Relaxed structures: Im-3m Ta(100) on P4/nmm SnO(001)

5 cells of Ta(100) on 4 of SnO(001), with [012] along [100]; the film is strained by +3.1% and +3.1% in the plane and −4.2% along its normal. The learned potential PET-MAD placed the film on the substrate, for up to three pairs of terminations. DFT then relaxed up to 6 Å on each side of the interface, with the rest of the substrate held and the rest of the film rigid, and the same atoms of each slab alone.

The interface (O40Sn40Ta35), relaxed in r2SCAN+rVV10:
115
Lattice="7.5945 0 0 0 7.5945 0 0 0 48" pbc="T T F"
Sn 3.792 1.901 7.339
Sn 7.59 1.901 7.339
Sn 3.792 5.698 7.339
Sn 7.59 5.698 7.339
O 3.792 0.004 8.501
O 7.589 0.004 8.501
O 1.893 1.902 8.501
O 5.69 1.902 8.501
O 3.792 3.801 8.501
O 7.589 3.801 8.501
O 1.893 5.699 8.501
O 5.69 5.699 8.501
Sn 1.894 0.003 9.653
Sn 5.692 0.003 9.653
Sn 1.894 3.801 9.653
Sn 5.692 3.801 9.653
Sn 0 1.899 12.245
Sn 3.797 1.899 12.245
Sn 0 5.696 12.245
Sn 3.797 5.696 12.245
O 0 0 13.396
O 3.797 0 13.396
O 1.899 1.899 13.396
O 5.696 1.899 13.396
O 0 3.797 13.396
O 3.797 3.797 13.396
O 1.899 5.696 13.396
O 5.696 5.696 13.396
Sn 1.899 0 14.548
Sn 5.696 0 14.548
Sn 1.899 3.797 14.548
Sn 5.696 3.797 14.548
Sn 0 1.899 17.016
Sn 3.797 1.899 17.016
Sn 0 5.696 17.016
Sn 3.797 5.696 17.016
O 0 0 18.167
O 3.797 0 18.167
O 1.899 1.899 18.167
O 5.696 1.899 18.167
O 0 3.797 18.167
O 3.797 3.797 18.167
O 1.899 5.696 18.167
O 5.696 5.696 18.167
Sn 1.899 0 19.319
Sn 5.696 0 19.319
Sn 1.899 3.797 19.319
Sn 5.696 3.797 19.319
Sn 0 1.899 21.786
Sn 3.797 1.899 21.786
Sn 0 5.696 21.786
Sn 3.797 5.696 21.786
O 0 0 22.938
O 3.797 0 22.938
O 1.899 1.899 22.938
O 5.696 1.899 22.938
O 0 3.797 22.938
O 3.797 3.797 22.938
O 1.899 5.696 22.938
O 5.696 5.696 22.938
Sn 1.899 0 24.09
Sn 5.696 0 24.09
Sn 1.899 3.797 24.09
Sn 5.696 3.797 24.09
Sn 0.029 1.851 26.583
Sn 3.757 1.871 26.603
Sn 0.042 5.729 26.59
Sn 3.767 5.735 26.612
O 3.965 0.01 27.602
O 1.883 2.068 27.586
O 1.902 5.525 27.607
O 7.458 7.582 27.623
O 5.719 1.948 27.777
O 3.843 3.782 27.818
O 7.536 3.814 27.758
O 5.686 5.655 27.803
Sn 5.69 0.004 28.754
Sn 1.877 3.789 28.751
Sn 5.715 3.795 28.8
Sn 1.592 7.566 29.956
Ta 6.781 0.723 31.472
Ta 2.346 2.374 31.475
Ta 0.892 5.121 31.456
Ta 4.021 6.869 31.474
Ta 5.408 3.753 31.638
Ta 4.599 1.502 32.998
Ta 0.081 2.977 32.987
Ta 3.134 4.58 32.985
Ta 6.2 6.042 32.974
Ta 1.595 7.567 32.981
Ta 6.918 0.731 34.564
Ta 2.348 2.252 34.569
Ta 5.396 3.779 34.576
Ta 0.843 5.305 34.558
Ta 3.863 6.82 34.562
Ta 4.63 1.498 36.141
Ta 0.074 3.017 36.141
Ta 3.112 4.536 36.141
Ta 6.149 6.055 36.141
Ta 1.593 7.574 36.141
Ta 6.91 0.74 37.744
Ta 2.353 2.259 37.744
Ta 5.391 3.778 37.744
Ta 0.834 5.297 37.744
Ta 3.872 6.816 37.744
Ta 4.627 1.498 39.376
Ta 0.07 3.017 39.376
Ta 3.108 4.535 39.376
Ta 6.146 6.054 39.376
Ta 1.589 7.573 39.376
Ta 6.903 0.738 40.732
Ta 2.347 2.256 40.732
Ta 5.384 3.775 40.732
Ta 0.828 5.294 40.732
Ta 3.865 6.813 40.732

The strained slab of Im-3m Ta(100) alone (Ta35), relaxed in r2SCAN+rVV10:
35
Lattice="7.5945 0 0 0 7.5945 0 0 0 22.4" pbc="T T F"
Ta 6.913 0.727 6.631
Ta 2.356 2.246 6.631
Ta 5.394 3.767 6.631
Ta 0.836 5.285 6.631
Ta 3.875 6.804 6.631
Ta 4.635 1.487 7.985
Ta 0.078 3.006 7.985
Ta 3.116 4.525 7.985
Ta 6.154 6.044 7.986
Ta 1.597 7.563 7.986
Ta 6.915 0.728 9.601
Ta 2.358 2.247 9.6
Ta 5.396 3.765 9.6
Ta 0.84 5.284 9.601
Ta 3.877 6.803 9.601
Ta 4.639 1.487 11.2
Ta 0.082 3.006 11.2
Ta 3.12 4.525 11.2
Ta 6.157 6.044 11.2
Ta 1.601 7.562 11.2
Ta 6.918 0.729 12.803
Ta 2.361 2.247 12.803
Ta 5.399 3.766 12.803
Ta 0.842 5.285 12.803
Ta 3.88 6.804 12.803
Ta 4.635 1.486 14.435
Ta 0.078 3.005 14.435
Ta 3.116 4.524 14.435
Ta 6.154 6.043 14.435
Ta 1.597 7.562 14.435
Ta 6.911 0.726 15.792
Ta 2.354 2.245 15.792
Ta 5.392 3.764 15.792
Ta 0.836 5.283 15.792
Ta 3.873 6.802 15.792
